Relaxed structures: P63mc GaN(11-20) on I-4 Cu2ZnSnS4(001)

2 cells of GaN(11-20) on 2 of Cu2ZnSnS4(001), with [1-10-1] along [110]; the film is strained by +4.1% and −2.1% in the plane and −0.1% along its normal. The learned potential PET-MAD placed the film on the substrate, for up to three pairs of terminations. DFT then relaxed up to 6 Å on each side of the interface, with the rest of the substrate held and the rest of the film rigid, and the same atoms of each slab alone.

The interface (20 Cu, 48 Ga, 48 N, 40 S, 10 Sn and 10 Zn atoms), relaxed in r2SCAN+rVV10:
176
Lattice="5.3958 5.3958 0 -5.3958 5.3958 0 0 0 60.48" pbc="T T F"
Sn -2.011 4.812 7.714
Cu -0.123 2.827 8.633
S 1.45 4.235 8.832
S 3.944 6.588 8.833
S -4.053 4.078 8.934
S -1.204 6.821 8.915
Zn 2.673 2.724 10.005
Cu 0.039 0.102 10.105
Zn 2.616 7.963 10.089
Cu -0.026 5.345 10.166
S 4.023 4.155 11.45
S -1.45 4.073 11.52
S 1.371 6.588 11.539
S -3.949 6.685 11.504
Sn 0.007 2.693 12.846
Sn -0.009 8.102 12.83
Cu -2.689 5.389 12.888
Cu 2.738 5.356 12.882
S -3.968 4.091 14.28
S 1.427 4.091 14.28
S -1.427 6.701 14.28
S 3.968 6.701 14.28
Zn 0 0 15.58
Cu -2.698 2.698 15.58
Cu 2.698 2.698 15.58
Zn 0 5.396 15.58
S 1.305 1.427 16.88
S -1.305 3.968 16.88
S 1.305 6.823 16.88
S -1.305 9.364 16.88
Cu 0 2.698 18.272
Sn -2.698 5.396 18.272
Sn 2.698 5.396 18.272
Cu 0 8.094 18.272
S -1.27 1.393 19.665
S 1.27 4.003 19.665
S -1.27 6.789 19.665
S 1.27 9.399 19.665
Cu 0 0 20.965
Zn -2.698 2.698 20.965
Zn 2.698 2.698 20.965
Cu 0 5.396 20.965
S -1.393 4.125 22.264
S 4.003 4.125 22.264
S -4.003 6.666 22.264
S 1.393 6.666 22.264
Sn 0 2.698 23.657
Cu -2.698 5.396 23.657
Cu 2.698 5.396 23.657
Sn 0 8.094 23.657
S -3.968 4.091 25.049
S 1.427 4.091 25.049
S -1.427 6.701 25.049
S 3.968 6.701 25.049
Zn 0 0 26.349
Cu -2.698 2.698 26.349
Cu 2.698 2.698 26.349
Zn 0 5.396 26.349
S 1.305 1.427 27.649
S -1.305 3.968 27.649
S 1.305 6.823 27.649
S -1.305 9.364 27.649
Cu 0.036 2.728 29.021
Sn 2.679 5.366 29.045
Sn -2.638 5.468 29.045
Cu -0.106 7.979 29.042
S 1.139 9.492 30.259
S -1.309 1.47 30.359
S 1.326 3.936 30.457
S -1.252 6.742 30.582
Zn -2.892 2.896 31.561
Cu 5.335 5.386 31.714
Cu 0.044 5.254 31.829
Zn 2.686 2.753 31.969
S 1.616 6.604 32.94
S -1.349 3.89 33.042
S -4.041 6.667 33.125
S -1.075 9.248 33.104
Sn -1.138 1.459 33.496
Cu 1.084 8.409 33.997
N -4.306 4.335 35.404
N 1.11 4.365 35.37
Ga -0.754 4.528 35.435
Ga -3.43 6.042 35.379
Ga 1.82 6.076 35.426
N -1.571 6.198 35.374
N 3.811 6.183 35.388
Ga -0.825 9.776 35.438
N 1.144 1.634 36.873
Ga -0.817 1.702 36.947
N -1.553 3.476 36.891
Ga 1.815 3.456 36.871
Ga -0.876 7.066 36.899
N 1.134 7.067 36.932
N -1.588 8.877 36.922
Ga 1.858 8.859 36.933
N 1.143 4.338 38.51
N -4.251 4.355 38.519
Ga -0.847 4.373 38.505
Ga 1.841 6.148 38.512
Ga -3.543 6.165 38.497
N -1.553 6.181 38.518
N 3.843 6.174 38.495
Ga -0.847 9.759 38.514
Ga -0.849 1.663 40.091
N 1.143 1.653 40.082
N -1.554 3.472 40.082
Ga 1.845 3.463 40.088
Ga -0.849 7.059 40.093
N 1.146 7.051 40.088
N -1.554 8.87 40.087
Ga 1.849 8.862 40.093
N -4.252 4.351 41.673
Ga -0.851 4.357 41.673
N 1.144 4.351 41.673
Ga -3.548 6.164 41.673
N -1.553 6.171 41.673
Ga 1.848 6.164 41.673
N 3.843 6.171 41.673
Ga -0.851 9.753 41.673
Ga -0.851 1.659 43.262
N 1.144 1.653 43.263
N -1.553 3.473 43.262
Ga 1.848 3.466 43.263
N 1.144 7.049 43.263
Ga -0.851 7.055 43.262
N -1.553 8.868 43.262
Ga 1.848 8.862 43.263
N -4.252 4.351 44.852
Ga -0.851 4.357 44.852
N 1.144 4.351 44.852
Ga -3.548 6.164 44.852
N -1.553 6.171 44.852
Ga 1.848 6.164 44.852
N 3.843 6.171 44.852
Ga -0.851 9.753 44.852
Ga -0.851 1.659 46.441
N 1.144 1.653 46.442
N -1.553 3.473 46.441
Ga 1.848 3.466 46.442
N 1.144 7.049 46.442
Ga -0.851 7.055 46.441
N -1.553 8.868 46.441
Ga 1.848 8.862 46.442
N -4.252 4.351 48.031
Ga -0.851 4.357 48.03
N 1.144 4.351 48.031
Ga -3.548 6.164 48.031
N -1.553 6.171 48.03
Ga 1.848 6.164 48.031
N 3.843 6.171 48.03
Ga -0.851 9.753 48.03
N 1.15 1.645 49.621
Ga -0.846 1.667 49.595
N -1.548 3.481 49.62
Ga 1.852 3.46 49.596
N 1.15 7.041 49.621
Ga -0.846 7.063 49.595
N -1.548 8.877 49.62
Ga 1.852 8.856 49.596
N -4.257 4.352 51.214
Ga -0.856 4.379 51.246
N 1.139 4.352 51.214
Ga -3.553 6.145 51.247
Ga 1.843 6.145 51.247
N -1.558 6.171 51.214
N 3.838 6.171 51.214
Ga -0.856 9.775 51.246
Ga -0.712 1.854 52.564
Ga 1.985 3.276 52.565
Ga -0.712 7.249 52.564
Ga 1.985 8.671 52.565
N 1.108 1.655 52.781
N -1.591 3.472 52.778
N 1.108 7.051 52.781
N -1.591 8.867 52.778

The strained slab of P63mc GaN(11-20) alone (48 Ga and 48 N atoms), relaxed in r2SCAN+rVV10:
96
Lattice="5.3958 5.3958 0 -5.3958 5.3958 0 0 0 30.72" pbc="T T F"
N -4.283 4.358 6.641
N 1.112 4.357 6.641
N -1.585 6.165 6.641
N 3.81 6.165 6.641
Ga -0.709 4.545 6.846
Ga -3.407 5.977 6.847
Ga 1.989 5.977 6.847
Ga -0.709 9.941 6.846
Ga -0.855 1.678 8.169
N 1.138 1.657 8.204
Ga 1.843 3.449 8.169
N -1.56 3.47 8.204
Ga -0.855 7.073 8.169
N 1.138 7.053 8.204
Ga 1.843 8.845 8.169
N -1.56 8.865 8.204
N -4.246 4.345 9.801
N 1.15 4.345 9.801
Ga -0.847 4.364 9.818
Ga -3.545 6.159 9.818
N -1.548 6.178 9.801
Ga 1.851 6.159 9.818
N 3.848 6.178 9.801
Ga -0.847 9.759 9.818
Ga -0.851 1.66 11.384
N 1.144 1.656 11.39
N -1.554 3.47 11.389
Ga 1.847 3.467 11.385
Ga -0.851 7.056 11.384
N 1.144 7.052 11.39
N -1.555 8.866 11.389
Ga 1.847 8.863 11.385
N -4.251 4.352 12.973
Ga -0.85 4.357 12.972
N 1.145 4.352 12.973
Ga -3.547 6.164 12.973
N -1.551 6.171 12.972
Ga 1.849 6.164 12.973
N 3.844 6.171 12.972
Ga -0.85 9.753 12.972
Ga -0.85 1.659 14.562
N 1.145 1.654 14.562
N -1.551 3.473 14.562
Ga 1.849 3.466 14.563
N 1.145 7.05 14.562
Ga -0.85 7.055 14.562
N -1.551 8.869 14.562
Ga 1.849 8.862 14.563
N -4.251 4.352 16.152
Ga -0.85 4.357 16.151
N 1.145 4.352 16.152
Ga -3.547 6.164 16.152
N -1.551 6.171 16.151
Ga 1.849 6.164 16.152
N 3.844 6.171 16.151
Ga -0.85 9.753 16.151
Ga -0.85 1.659 17.741
N 1.145 1.654 17.741
N -1.551 3.473 17.741
Ga 1.849 3.466 17.742
N 1.145 7.05 17.741
Ga -0.85 7.055 17.741
N -1.551 8.869 17.741
Ga 1.849 8.862 17.742
N -4.251 4.352 19.331
Ga -0.85 4.357 19.33
N 1.145 4.352 19.331
Ga -3.547 6.164 19.331
N -1.551 6.171 19.33
Ga 1.849 6.164 19.331
N 3.844 6.171 19.33
Ga -0.85 9.753 19.33
N 1.151 1.645 20.921
Ga -0.844 1.667 20.895
N -1.547 3.482 20.92
Ga 1.853 3.461 20.896
N 1.151 7.041 20.921
Ga -0.844 7.063 20.895
N -1.547 8.877 20.92
Ga 1.853 8.856 20.896
N -4.256 4.353 22.514
Ga -0.855 4.379 22.546
N 1.14 4.353 22.514
Ga -3.551 6.146 22.547
Ga 1.844 6.146 22.547
N -1.557 6.171 22.513
N 3.839 6.171 22.513
Ga -0.854 9.775 22.546
Ga -0.711 1.854 23.863
Ga 1.986 3.276 23.865
Ga -0.711 7.25 23.863
Ga 1.986 8.672 23.865
N 1.11 1.655 24.081
N -1.59 3.472 24.078
N 1.11 7.051 24.081
N -1.59 8.868 24.078

The interface (20 Cu, 48 Ga, 48 N, 40 S, 10 Sn and 10 Zn atoms), relaxed in r2SCAN+rVV10:
176
Lattice="5.3958 5.3958 0 -5.3958 5.3958 0 0 0 60.48" pbc="T T F"
Cu 2.668 2.717 7.928
Zn 0.033 10.752 8.1
S -1.291 3.991 8.488
S 1.276 6.786 8.483
S 1.306 1.464 8.883
S -1.312 9.31 8.879
Cu -0.228 2.874 10.1
Sn -2.445 5.202 10.075
Sn 2.458 5.595 10.065
Cu 0.237 7.917 10.097
S -1.304 1.371 11.471
S 1.247 4.002 11.469
S -1.238 6.794 11.475
S 1.303 9.428 11.467
Zn 2.698 2.699 12.748
Zn -2.701 2.701 12.777
Cu 0.001 5.392 12.792
Cu 5.391 5.397 12.76
S -1.393 4.125 14.068
S 4.003 4.125 14.068
S -4.003 6.666 14.068
S 1.393 6.666 14.068
Sn 0 2.698 15.46
Cu -2.698 5.396 15.46
Cu 2.698 5.396 15.46
Sn 0 8.094 15.46
S -3.968 4.091 16.852
S 1.427 4.091 16.852
S -1.427 6.701 16.852
S 3.968 6.701 16.852
Zn 0 0 18.152
Cu -2.698 2.698 18.152
Cu 2.698 2.698 18.152
Zn 0 5.396 18.152
S 1.305 1.427 19.452
S -1.305 3.968 19.452
S 1.305 6.823 19.452
S -1.305 9.364 19.452
Cu 0 2.698 20.845
Sn -2.698 5.396 20.845
Sn 2.698 5.396 20.845
Cu 0 8.094 20.845
S -1.27 1.393 22.237
S 1.27 4.003 22.237
S -1.27 6.789 22.237
S 1.27 9.399 22.237
Cu 0 0 23.537
Zn -2.698 2.698 23.537
Zn 2.698 2.698 23.537
Cu 0 5.396 23.537
S -1.393 4.125 24.837
S 4.003 4.125 24.837
S -4.003 6.666 24.837
S 1.393 6.666 24.837
Sn 0 2.698 26.229
Cu -2.698 5.396 26.229
Cu 2.698 5.396 26.229
Sn 0 8.094 26.229
S -3.968 4.091 27.621
S 1.427 4.091 27.621
S -1.427 6.701 27.621
S 3.968 6.701 27.621
Cu 2.681 2.681 28.925
Zn -5.376 5.413 28.925
Zn 0.003 5.404 28.923
Cu 2.691 8.09 28.92
S -1.372 4.031 30.199
S 1.388 6.742 30.225
S -1.256 9.312 30.172
S 1.302 1.425 30.254
Cu -0.067 2.731 31.532
Cu 0.081 8.007 31.562
Sn 2.745 5.244 31.659
Sn -2.661 5.457 31.735
S -1.542 1.677 32.967
S 1.425 3.714 33.021
S -1.407 7.092 32.977
S 1.013 9.602 32.961
Cu -0.67 3.938 33.644
Zn 1.672 7.516 33.65
N -1.614 4.612 35.145
N 1.102 6.455 35.135
Ga -0.754 0.893 35.212
N 3.816 4.617 35.162
Ga 1.955 4.701 35.206
Ga -3.526 4.799 35.242
Ga -0.842 6.373 35.172
N -4.29 6.488 35.168
N -1.572 1.926 36.676
Ga 1.817 1.967 36.676
Ga -0.869 3.72 36.702
N 1.114 3.779 36.687
N -1.574 7.315 36.684
Ga 1.848 7.344 36.717
Ga -0.875 9.126 36.671
N 1.131 9.135 36.686
Ga -0.861 1.034 38.283
Ga -3.568 4.648 38.291
N -1.571 4.626 38.285
Ga 1.842 4.64 38.293
N 3.833 4.617 38.296
Ga -0.867 6.436 38.286
N 1.13 6.449 38.288
N -4.264 6.46 38.295
N -1.569 1.93 39.864
Ga 1.833 1.94 39.872
Ga -0.866 3.741 39.87
N 1.127 3.751 39.868
N -1.568 7.325 39.868
Ga 1.835 7.335 39.872
Ga -0.864 9.136 39.873
N 1.13 9.144 39.867
Ga -0.865 1.045 41.454
Ga -3.563 4.634 41.454
N -1.569 4.628 41.454
Ga 1.832 4.634 41.454
N 3.827 4.628 41.454
N -4.265 6.447 41.454
Ga -0.865 6.441 41.454
N 1.131 6.448 41.454
N -1.569 1.93 43.044
Ga 1.833 1.936 43.043
Ga -0.865 3.743 43.044
N 1.131 3.75 43.043
N -1.569 7.326 43.044
Ga 1.833 7.332 43.043
Ga -0.865 9.139 43.044
N 1.131 9.145 43.043
Ga -0.865 1.045 44.633
Ga -3.563 4.634 44.633
N -1.569 4.628 44.633
Ga 1.832 4.634 44.633
N 3.827 4.628 44.633
N -4.265 6.447 44.632
Ga -0.865 6.441 44.633
N 1.131 6.448 44.632
N -1.569 1.93 46.223
Ga 1.833 1.936 46.222
Ga -0.865 3.743 46.223
N 1.131 3.75 46.222
N -1.569 7.326 46.223
Ga 1.833 7.332 46.222
Ga -0.865 9.139 46.223
N 1.131 9.145 46.222
Ga -0.865 1.045 47.812
Ga -3.563 4.634 47.811
N -1.569 4.628 47.812
Ga 1.832 4.634 47.811
N 3.827 4.628 47.812
N -4.265 6.447 47.811
Ga -0.865 6.441 47.812
N 1.131 6.448 47.811
N -1.563 1.922 49.402
Ga 1.838 1.944 49.376
Ga -0.86 3.737 49.377
N 1.135 3.758 49.401
N -1.563 7.318 49.402
Ga 1.838 7.339 49.376
Ga -0.86 9.133 49.377
N 1.135 9.154 49.401
Ga -0.869 1.026 51.028
N -1.574 4.629 50.995
N 3.822 4.629 50.995
Ga -3.568 4.656 51.027
Ga 1.827 4.656 51.027
N -4.27 6.448 50.995
Ga -0.869 6.422 51.028
N 1.126 6.447 50.995
Ga 1.971 2.13 52.345
Ga -0.727 3.552 52.346
Ga 1.971 7.526 52.345
Ga -0.727 8.948 52.346
N -1.604 1.932 52.562
N 1.092 3.748 52.559
N -1.604 7.327 52.562
N 1.092 9.144 52.559
